Relaxed structures: R-3m PtCoO2(11-20) on P41212 Ti5Si4(001)

3 cells of PtCoO2(11-20) on 2 of Ti5Si4(001), with [2-201] along [100]; the film is strained by +4.3% and −1.5% in the plane and −1.0% along its normal. The learned potential PET-MAD placed the film on the substrate, for up to three pairs of terminations. DFT then relaxed up to 6 Å on each side of the interface, with the rest of the substrate held and the rest of the film rigid, and the same atoms of each slab alone.

The interface (27 Co, 54 O, 27 Pt, 32 Si and 40 Ti atoms), relaxed in r2SCAN+rVV10:
180
Lattice="6.6787 0 0 0 13.3574 0 0 0 38.4" pbc="T T F"
Si 5.155 2.876 7.522
Si 5.155 9.555 7.522
Ti 3.333 1.014 7.61
Ti 3.333 7.693 7.61
Si 1.514 5.889 7.902
Si 1.514 12.567 7.902
Ti 6.627 1.047 8.364
Ti 3.359 4.354 8.429
Ti 6.627 7.726 8.364
Ti 3.359 11.033 8.429
Si 1.943 2.44 9.079
Si 4.739 6.331 9.148
Si 1.943 9.119 9.079
Si 4.739 13.01 9.148
Ti 6.653 4.37 9.421
Ti 6.653 11.049 9.421
Ti 4.477 2.185 9.938
Ti 4.477 8.864 9.938
Ti 2.342 0.051 10.378
Ti 2.342 6.73 10.378
Si 0.281 2.024 10.702
Si 0.281 8.703 10.702
Si 4.305 4.701 10.839
Si 4.305 11.38 10.839
Ti 2.358 3.323 11.436
Ti 2.358 10.001 11.436
Ti 5.69 0.028 11.487
Ti 5.69 6.707 11.487
Si 0.943 5.302 12.013
Si 0.943 11.981 12.013
Si 3.647 1.339 12.206
Si 3.647 8.018 12.206
Ti 5.646 3.322 12.571
Ti 5.646 10.001 12.571
Ti 1.143 1.143 12.96
Ti 1.143 7.822 12.96
Ti 3.322 5.646 13.35
Ti 3.322 12.325 13.35
Si 1.325 10.335 13.716
Si 1.355 3.674 13.75
Si 5.302 0.955 13.892
Si 5.298 7.621 13.904
Ti 0.006 5.675 14.439
Ti 3.286 9.001 14.462
Ti 6.675 12.344 14.453
Ti 3.296 2.331 14.558
Si 4.705 10.903 15.036
Si 4.685 4.29 15.106
Si 1.954 0.305 15.245
Si 1.993 6.934 15.22
Ti 0.031 2.369 15.57
Ti 0.033 9.008 15.55
Ti 2.163 11.162 15.992
Ti 2.195 4.484 16.136
Ti 4.322 13.227 16.204
Ti 4.414 6.664 16.372
Si 6.352 4.797 16.763
Si 2.373 8.629 16.757
Si 6.33 11.375 16.794
Si 2.336 2.012 16.935
Ti 4.443 3.291 17.55
Ti 4.294 9.923 17.479
Si 5.683 1.148 17.677
Ti 1.134 6.683 17.75
Ti 1.082 13.339 17.813
Si 5.892 8.098 17.928
Si 3.154 12.057 18.175
Si 3.196 5.382 18.341
Ti 0.43 3.119 18.525
Ti 1.183 10.073 18.495
Co 2.531 3.211 18.898
Ti 5.434 12.159 19.232
Ti 5.325 5.959 19.469
O 2.423 6.494 19.504
Co 6.373 1.019 19.746
Co 3.304 10.566 19.733
Pt 3.014 0.853 19.829
O 4.711 1.974 19.799
O 3.601 8.728 19.832
O 1.215 13.275 19.822
O 5.912 4.129 19.858
Pt 5.469 9.436 19.911
O 0.204 10.933 19.892
Pt 0.955 5.23 20.003
Co 3.02 7.571 21.142
O 4.663 6.507 21.204
O 1.444 8.539 21.232
O 5.831 12.997 21.245
O 0.179 2.082 21.309
Co 5.225 3.077 21.257
O 3.66 4.067 21.271
O 2.378 11.02 21.33
Co 0.799 12.016 21.276
Pt 1.964 3.048 21.372
Pt 6.468 7.487 21.372
Pt 4.054 12.075 21.473
Co 4.128 5.285 22.61
O 2.543 6.318 22.616
O 3.502 8.707 22.61
Co 1.896 9.737 22.621
Pt 5.234 9.759 22.646
Pt 3.004 0.885 22.713
Co 6.352 0.873 22.653
O 4.743 1.891 22.666
O 5.739 4.273 22.668
Pt 0.818 5.283 22.719
O 0.299 10.789 22.652
O 1.271 13.209 22.678
O 3.639 4.11 24.043
O 4.619 6.503 24.039
Co 3.019 7.518 24.025
O 1.418 8.544 24.043
O 0.162 2.057 24.056
Pt 1.902 3.083 24.069
Co 5.239 3.083 24.052
Pt 6.354 7.528 24.07
O 2.39 10.953 24.055
Co 0.789 11.982 24.054
Pt 4.135 11.977 24.106
O 5.866 13.003 24.062
Co 6.355 0.849 25.444
Pt 3.015 0.85 25.447
O 4.757 1.865 25.443
O 5.725 4.286 25.445
Pt 0.789 5.303 25.447
Co 4.129 5.301 25.444
O 2.53 6.317 25.443
O 3.499 8.738 25.445
Co 1.903 9.754 25.444
Pt 5.241 9.755 25.447
O 0.304 10.769 25.443
O 1.273 13.191 25.445
O 0.16 2.049 26.828
Pt 1.902 3.075 26.809
Co 5.242 3.075 26.83
O 3.645 4.102 26.826
O 4.612 6.501 26.828
Co 3.016 7.527 26.83
Pt 6.355 7.528 26.809
O 1.419 8.555 26.826
O 2.386 10.954 26.828
Co 0.789 11.98 26.83
Pt 4.128 11.98 26.809
O 5.871 13.007 26.826
Pt 3.015 0.848 28.147
Pt 0.788 5.3 28.147
Pt 5.241 9.753 28.147
Co 6.355 0.849 28.211
O 4.756 1.874 28.205
O 5.726 4.274 28.208
Co 4.129 5.301 28.211
O 2.53 6.327 28.205
O 3.5 8.727 28.208
Co 1.903 9.754 28.211
O 0.304 10.779 28.205
O 1.274 13.179 28.208
O 0.164 2.084 29.614
Pt 1.902 3.075 29.633
O 3.641 4.063 29.609
O 4.616 6.537 29.614
Pt 6.355 7.527 29.633
O 1.414 8.515 29.609
O 2.39 10.989 29.614
Pt 4.129 11.98 29.633
O 5.867 12.968 29.609
Co 5.242 3.073 29.665
Co 3.015 7.525 29.665
Co 0.789 11.978 29.665
Pt 3.016 0.847 30.773
Pt 0.789 5.299 30.773
Pt 5.242 9.752 30.773
Co 6.353 0.846 30.893
O 4.749 1.772 30.945
O 5.73 4.376 30.943
Co 4.126 5.298 30.893
O 2.523 6.224 30.945
O 3.504 8.828 30.943
Co 1.9 9.751 30.893
O 0.297 10.677 30.945
O 1.278 13.281 30.943

The strained slab of R-3m PtCoO2(11-20) alone (27 Co, 54 O and 27 Pt atoms), relaxed in r2SCAN+rVV10:
108
Lattice="6.6787 0 0 0 13.3574 0 0 0 25.6" pbc="T T F"
Co 6.299 0.819 7.328
O 4.702 1.761 7.268
O 5.669 4.33 7.267
Co 4.072 5.272 7.328
O 2.476 6.214 7.268
O 3.443 8.783 7.267
Co 1.846 9.724 7.328
O 0.25 10.666 7.268
O 1.216 13.236 7.267
Pt 2.96 0.819 7.446
Pt 0.734 5.271 7.446
Pt 5.186 9.724 7.446
O 0.108 2.046 8.625
Pt 1.847 3.045 8.596
Co 5.186 3.046 8.566
O 3.586 4.045 8.625
O 4.56 6.499 8.625
Co 2.96 7.498 8.566
Pt 6.299 7.498 8.596
O 1.359 8.498 8.625
O 2.334 10.951 8.625
Co 0.734 11.951 8.566
Pt 4.073 11.95 8.596
O 5.812 12.95 8.625
Co 6.299 0.82 10.024
O 4.699 1.839 10.032
O 5.673 4.253 10.032
Co 4.073 5.272 10.024
O 2.473 6.292 10.032
O 3.446 8.706 10.032
Co 1.847 9.725 10.024
O 0.247 10.744 10.032
O 1.22 13.158 10.032
Pt 2.96 0.819 10.091
Pt 0.734 5.272 10.091
Pt 5.186 9.725 10.091
O 0.111 2.026 11.411
Pt 1.847 3.046 11.41
Co 5.186 3.046 11.405
O 3.583 4.066 11.411
O 4.563 6.478 11.411
Co 2.96 7.498 11.405
Pt 6.299 7.499 11.41
O 1.357 8.518 11.411
O 2.337 10.931 11.411
Co 0.733 11.951 11.405
Pt 4.073 11.951 11.41
O 5.809 12.971 11.411
Pt 2.959 0.821 12.806
Co 6.299 0.819 12.803
O 4.701 1.835 12.802
O 5.67 4.256 12.804
Pt 0.733 5.273 12.806
Co 4.073 5.272 12.803
O 2.475 6.288 12.802
O 3.443 8.709 12.804
Co 1.847 9.724 12.803
Pt 5.185 9.726 12.806
O 0.248 10.74 12.802
O 1.217 13.161 12.804
O 0.104 2.019 14.187
Pt 1.846 3.046 14.168
Co 5.186 3.045 14.189
O 3.589 4.073 14.186
O 4.556 6.472 14.187
Co 2.96 7.498 14.189
Pt 6.299 7.498 14.168
O 1.363 8.525 14.186
O 2.33 10.924 14.187
Co 0.734 11.95 14.189
Pt 4.072 11.951 14.168
O 5.815 12.978 14.186
Pt 2.959 0.818 15.506
Pt 0.733 5.271 15.506
Pt 5.185 9.723 15.506
Co 6.299 0.82 15.57
O 4.7 1.845 15.564
O 5.67 4.245 15.567
Co 4.073 5.272 15.57
O 2.474 6.298 15.564
O 3.444 8.697 15.567
Co 1.847 9.725 15.57
O 0.248 10.75 15.564
O 1.218 13.15 15.567
O 0.108 2.055 16.973
Pt 1.847 3.045 16.992
Co 5.186 3.043 17.024
O 3.585 4.033 16.968
O 4.56 6.507 16.973
Co 2.96 7.496 17.024
Pt 6.299 7.498 16.992
O 1.359 8.486 16.968
O 2.334 10.96 16.973
Co 0.733 11.948 17.024
Pt 4.073 11.95 16.992
O 5.811 12.938 16.968
Pt 2.96 0.817 18.132
Pt 0.734 5.27 18.132
Pt 5.186 9.723 18.132
Co 6.297 0.816 18.253
O 4.694 1.742 18.304
O 5.674 4.346 18.302
Co 4.07 5.269 18.253
O 2.467 6.195 18.304
O 3.448 8.799 18.302
Co 1.844 9.721 18.253
O 0.241 10.647 18.304
O 1.222 13.251 18.302

The interface (27 Co, 54 O, 27 Pt, 32 Si and 40 Ti atoms), relaxed in r2SCAN+rVV10:
180
Lattice="6.6787 0 0 0 13.3574 0 0 0 38.4" pbc="T T F"
Si 1.491 5.889 7.348
Si 1.491 12.568 7.348
Ti 6.576 0.994 7.657
Ti 3.288 4.314 7.732
Ti 6.576 7.673 7.657
Ti 3.288 10.993 7.732
Si 1.992 2.284 8.241
Si 1.992 8.963 8.241
Si 4.603 6.37 8.328
Si 4.603 13.049 8.328
Ti 6.668 4.422 8.864
Ti 6.668 11.101 8.864
Ti 4.501 2.222 9.136
Ti 4.501 8.901 9.136
Ti 2.328 0.037 9.693
Ti 2.328 6.715 9.693
Si 0.287 2.022 9.928
Si 0.287 8.701 9.928
Si 4.299 4.702 10.072
Si 4.299 11.38 10.072
Ti 5.675 0.031 10.711
Ti 2.348 3.311 10.652
Ti 5.675 6.71 10.711
Ti 2.348 9.99 10.652
Si 0.927 5.298 11.287
Si 0.927 11.976 11.287
Si 3.656 1.354 11.446
Si 3.656 8.033 11.446
Ti 5.639 3.318 11.812
Ti 5.639 9.996 11.812
Ti 1.143 1.149 12.213
Ti 1.143 7.827 12.213
Ti 3.322 5.646 12.596
Ti 3.322 12.325 12.596
Si 1.33 3.642 12.973
Si 1.33 10.321 12.973
Si 5.304 0.951 13.144
Si 5.304 7.63 13.144
Ti 3.319 2.356 13.734
Ti 0.013 5.675 13.715
Ti 0.021 12.362 13.707
Ti 3.31 9.031 13.753
Si 4.721 4.281 14.334
Si 4.706 10.978 14.329
Si 2.025 0.296 14.46
Si 2.01 6.979 14.464
Ti 0.039 2.299 14.84
Ti 0.013 9.018 14.84
Ti 2.202 4.484 15.238
Ti 2.188 11.181 15.27
Ti 4.377 6.668 15.646
Ti 4.395 0.009 15.674
Si 6.357 11.373 16.026
Si 2.389 2 16.07
Si 6.409 4.645 16.059
Si 2.35 8.7 16.101
Ti 4.379 3.333 16.797
Ti 1.028 6.652 16.805
Ti 4.336 10.051 16.797
Ti 1.037 13.324 16.786
Si 5.816 8.092 17.245
Si 5.824 1.378 17.444
Si 2.976 5.36 17.516
Si 2.994 12.056 17.623
Ti 1.067 3.289 17.907
Ti 1.009 10.048 17.887
Ti 5.539 5.626 18.248
Ti 3.371 1.137 18.274
Ti 3.293 7.792 18.275
Ti 5.467 12.246 18.269
Si 5.304 9.504 19.123
Si 3.546 3.798 19.181
Co 5.363 2.3 19.712
Co 3.521 11.034 19.737
O 0.361 3.257 19.804
Co 1.127 6.658 19.842
O 1.838 10.074 19.774
O 6.199 5.694 20.045
O 3.855 1.176 20.117
O 2.705 7.637 20.082
Pt 0.17 11.183 20.13
O 5.034 12.149 20.126
Pt 2.022 2.147 20.15
Pt 4.453 6.676 20.266
Co 6.674 4.428 21.346
O 0.616 7.862 21.34
Co 2.213 8.905 21.347
O 6.046 1.006 21.381
O 5.084 3.405 21.404
Pt 3.348 4.453 21.448
O 1.598 5.455 21.37
Pt 5.552 8.881 21.423
O 3.807 9.924 21.406
O 2.839 12.316 21.377
Co 4.443 13.344 21.428
Pt 1.101 13.336 21.488
O 3.953 1.193 22.815
Co 5.563 2.205 22.771
O 0.48 3.237 22.779
O 6.189 5.627 22.794
Co 1.104 6.665 22.763
O 2.697 7.708 22.795
O 1.724 10.096 22.777
Co 3.322 11.126 22.772
Pt 6.668 11.108 22.849
O 4.931 12.138 22.816
Pt 2.216 2.222 22.853
Pt 4.445 6.669 22.898
O 6.045 1.009 24.191
O 5.071 3.416 24.184
Pt 3.332 4.443 24.192
Co 6.673 4.437 24.181
O 1.593 5.47 24.179
O 0.613 7.868 24.176
Co 2.211 8.898 24.181
Pt 5.555 8.894 24.187
O 3.814 9.919 24.185
O 2.839 12.324 24.19
Pt 1.102 13.345 24.206
Co 4.442 13.345 24.197
O 3.957 1.2 25.584
Pt 2.215 2.214 25.588
Co 5.555 2.216 25.585
O 0.473 3.231 25.585
O 6.183 5.652 25.584
Co 1.103 6.668 25.585
Pt 4.441 6.667 25.588
O 2.699 7.684 25.585
O 1.731 10.105 25.584
Co 3.329 11.12 25.585
Pt 6.667 11.119 25.588
O 4.926 12.136 25.585
O 6.039 1.016 26.968
O 5.072 3.415 26.967
Pt 3.329 4.441 26.95
Co 6.668 4.442 26.971
O 1.586 5.468 26.968
O 0.619 7.867 26.967
Co 2.216 8.894 26.971
Pt 5.555 8.894 26.95
O 3.812 9.921 26.968
O 2.845 12.319 26.967
Pt 1.102 13.346 26.95
Co 4.442 13.347 26.971
O 3.956 1.19 28.346
Pt 2.215 2.216 28.288
O 0.474 3.243 28.348
O 6.183 5.642 28.346
Pt 4.441 6.669 28.288
O 2.7 7.695 28.348
O 1.73 10.095 28.346
Pt 6.667 11.121 28.288
O 4.926 12.148 28.348
Co 5.555 2.215 28.352
Co 1.103 6.668 28.352
Co 3.329 11.12 28.352
O 5.067 3.454 29.75
O 0.615 7.907 29.75
O 2.841 12.359 29.75
O 6.043 0.98 29.755
Pt 3.329 4.442 29.774
Co 6.668 4.444 29.805
O 1.59 5.433 29.755
Co 2.216 8.896 29.805
Pt 5.555 8.895 29.774
O 3.816 9.885 29.755
Pt 1.103 13.347 29.774
Co 4.442 13.349 29.805
Pt 2.216 2.217 30.914
Pt 4.442 6.67 30.914
Pt 6.668 11.122 30.914
Co 5.553 2.219 31.034
Co 1.1 6.671 31.034
Co 3.326 11.124 31.034
O 3.95 1.292 31.086
O 0.478 3.141 31.084
O 6.176 5.745 31.086
O 2.704 7.594 31.084
O 1.723 10.197 31.086
O 4.931 12.046 31.084

The interface (27 Co, 54 O, 27 Pt, 32 Si and 40 Ti atoms), relaxed in r2SCAN+rVV10:
180
Lattice="6.6787 0 0 0 13.3574 0 0 0 38.4" pbc="T T F"
Ti 2.132 4.404 7.377
Ti 2.132 11.082 7.377
Si 6.331 4.856 7.835
Si 6.331 11.535 7.835
Ti 4.28 6.627 7.952
Ti 4.28 13.306 7.952
Si 2.535 1.927 8.153
Si 2.535 8.606 8.153
Ti 4.421 3.428 8.706
Ti 4.421 10.106 8.706
Ti 1.062 0.031 8.807
Ti 1.062 6.709 8.807
Si 5.739 1.372 9.424
Si 5.739 8.051 9.424
Si 3 5.273 9.559
Si 3 11.952 9.559
Ti 1.044 3.377 9.818
Ti 1.044 10.056 9.818
Ti 5.541 5.537 10.279
Ti 5.541 12.216 10.279
Ti 3.379 1.022 10.706
Ti 3.379 7.701 10.706
Si 5.352 3.057 11.056
Si 5.352 9.735 11.056
Si 1.37 5.729 11.232
Si 1.37 12.407 11.232
Ti 6.655 0.992 11.783
Ti 6.655 7.671 11.783
Ti 3.367 4.324 11.875
Ti 3.367 11.003 11.875
Si 1.964 2.391 12.379
Si 1.964 9.07 12.379
Si 4.679 6.374 12.556
Si 4.679 13.053 12.556
Ti 6.662 4.372 12.934
Ti 6.662 11.051 12.934
Ti 4.483 2.196 13.324
Ti 4.483 8.875 13.324
Ti 2.33 0.023 13.697
Ti 2.302 6.69 13.744
Si 0.329 1.996 14.074
Si 0.328 8.651 14.133
Si 4.29 4.714 14.254
Si 4.278 11.405 14.259
Ti 5.679 0.032 14.824
Ti 2.301 3.347 14.82
Ti 2.351 9.984 14.788
Ti 5.659 6.733 14.949
Si 0.944 11.977 15.295
Si 0.908 5.329 15.548
Si 3.599 1.356 15.562
Si 3.631 8.024 15.68
Ti 5.747 3.317 15.878
Ti 5.62 9.985 15.934
Ti 1.159 1.118 16.388
Ti 1.118 7.832 16.548
Ti 3.243 5.614 16.562
Ti 3.304 12.323 16.694
Si 1.336 10.409 17.033
Si 5.324 1.037 17.064
Si 1.366 3.586 17.235
Si 5.363 7.809 17.432
Ti 6.481 12.324 17.59
Si 4.8 4.448 17.972
Ti 3.435 2.292 18.104
Ti 3.109 8.957 18.064
Ti 0.308 5.68 18.3
Si 4.623 10.863 18.302
Si 1.92 0.138 18.595
Si 2.969 5.926 19.054
Ti 0.174 9.687 19.146
Ti 6.466 1.579 19.239
Co 5.396 3.481 19.829
Co 1.377 7.574 19.753
Co 3.43 12.268 19.765
O 6.37 6.741 19.902
Pt 4.654 7.794 19.93
O 1.803 11.098 19.925
O 5.12 0.082 19.953
O 3.844 2.41 20.011
Pt 2.085 3.465 20.029
O 0.37 4.45 19.958
O 2.871 8.764 19.979
Pt 0.186 12.283 20.077
O 6.083 2.169 21.331
O 0.674 9.091 21.25
Co 2.318 10.045 21.344
O 2.907 0.123 21.351
Pt 1.193 1.167 21.435
Co 4.465 1.161 21.361
O 5.076 4.652 21.419
Co 0.01 5.622 21.38
Pt 3.36 5.652 21.436
O 1.617 6.628 21.428
Pt 5.615 10.114 21.422
O 3.892 11.102 21.358
Co 1.144 7.859 22.733
O 1.785 11.261 22.742
Co 3.382 12.294 22.741
O 3.972 2.377 22.768
Pt 2.238 3.407 22.806
Co 5.572 3.411 22.753
O 0.494 4.423 22.782
O 6.225 6.841 22.765
Pt 4.496 7.858 22.775
O 2.756 8.865 22.765
Pt 0.04 12.297 22.81
O 4.979 13.33 22.765
O 2.875 0.145 24.148
O 6.075 2.193 24.148
Pt 3.362 5.633 24.15
O 1.623 6.663 24.144
O 0.657 9.061 24.145
Co 2.261 10.075 24.149
Pt 1.133 1.164 24.16
Co 4.474 1.174 24.153
O 5.097 4.603 24.155
Co 0.021 5.633 24.157
Pt 5.599 10.077 24.166
O 3.861 11.098 24.156
O 3.993 2.386 25.546
Pt 2.251 3.4 25.55
Co 5.592 3.402 25.547
O 0.51 4.417 25.547
O 6.22 6.838 25.546
Co 1.139 7.854 25.547
Pt 4.478 7.853 25.55
O 2.736 8.87 25.547
O 1.767 11.291 25.546
Pt 0.025 12.305 25.55
Co 3.366 12.307 25.547
O 4.962 13.322 25.547
O 2.882 0.148 26.929
Pt 1.139 1.175 26.912
Co 4.479 1.175 26.933
O 6.075 2.202 26.93
O 5.108 4.601 26.929
Co 0.026 5.628 26.933
Pt 3.365 5.628 26.912
O 1.623 6.654 26.93
O 0.655 9.053 26.929
Co 2.252 10.08 26.933
Pt 5.591 10.08 26.912
O 3.849 11.107 26.93
Pt 2.251 3.403 28.25
Pt 4.478 7.855 28.25
Pt 0.025 12.308 28.25
O 3.993 2.376 28.308
Co 5.592 3.401 28.314
O 0.51 4.429 28.31
O 6.219 6.829 28.308
Co 1.139 7.854 28.314
O 2.736 8.881 28.31
O 1.767 11.281 28.308
Co 3.365 12.306 28.314
O 4.963 13.334 28.31
O 2.877 0.188 29.712
Pt 1.139 1.176 29.736
O 6.079 2.166 29.716
O 5.104 4.64 29.712
Pt 3.365 5.628 29.736
O 1.627 6.619 29.716
O 0.651 9.093 29.712
Pt 5.591 10.081 29.736
O 3.853 11.071 29.716
Co 4.478 1.177 29.767
Co 0.026 5.63 29.767
Co 2.252 10.082 29.767
Pt 2.252 3.403 30.876
Pt 4.479 7.856 30.876
Pt 0.026 12.309 30.876
O 3.986 2.478 31.048
Co 5.589 3.405 30.996
O 0.514 4.327 31.046
O 6.212 6.931 31.048
Co 1.137 7.857 30.996
O 2.741 8.78 31.046
O 1.76 11.383 31.048
Co 3.363 12.31 30.996
O 4.967 13.232 31.046
